Tetragonal Rb4SrSe2F2 from first principles

This crystal was modelled from Na4SrTe2F2 (P4/mmm; itself a randomly generated crystal) by replacing Te by Se, then replacing Na by Rb.

The geometry is from PBE+D3(BJ) (Quantum ESPRESSO, 80 Ry cutoff) under symmetry constraints. Single-point runs followed with the hybrid HSE06+D3(BJ) (VASP). Values from the machine-learned potential PET-MAD-S 1.6+D3(BJ) follow a separate relaxation.

Computing times, on virtual CPUs of a shared server
Method | k-points | One run
PBE+D3(BJ) (Quantum ESPRESSO) | 5×5×2 | 3.5 min on 4 CPUs
r2SCAN+rVV10 (VASP) | 5×5×2 | not given
HSE06+D3(BJ) (VASP) | 3×3×1 | not given
PET-MAD-S 1.6+D3(BJ) | n/a | under 1 s on 1 CPU
One run is the wall time to compute the 9-atom cell from scratch, at fixed geometry with those k-points, plus any analysis of its bands, orbitals and charges, which differs between methods.

A machine-learned potential finds that this structure, once disturbed, distorts and gains at least 354 meV per atom.

{"space_group": "P4/mmm (No. 123)", "abc_angstrom": [4.879, 4.879, 15.561], "angles": [90, 90, 90], "sites": [["F", "2g", 0, 0, 0.2052], ["Rb", "4i", 0, 0.5, 0.142], ["Sr", "1d", 0.5, 0.5, 0.5], ["Se", "1c", 0.5, 0.5, 0], ["Se", "1b", 0, 0, 0.5]]}

Sr has 4 Se at 3.45 Å.

At 0 K, PET-MAD-S 1.6+D3(BJ) finds it unstable, with imaginary vibration at the zone centre (down to 47i cm⁻¹).

Property | Method and value
Band gap (eV) | PBE+D3(BJ) gives 1.13, HSE06+D3(BJ) gives 1.99
Formation energy (eV/atom) | PBE+D3(BJ) gives −1.625, PET-MAD-S 1.6+D3(BJ) gives −1.810
Volume per atom (Å³) | PBE+D3(BJ) gives 41.15, PET-MAD-S 1.6+D3(BJ) gives 42.70
Bulk modulus (GPa) | PET-MAD-S 1.6+D3(BJ) gives 13
Harmonic-mean electron mass (m_e) | PBE+D3(BJ) gives 0.398

In PBE+D3(BJ) the gap is indirect; the valence edge is mainly Se p; the conduction edge is mainly Sr s and Se s.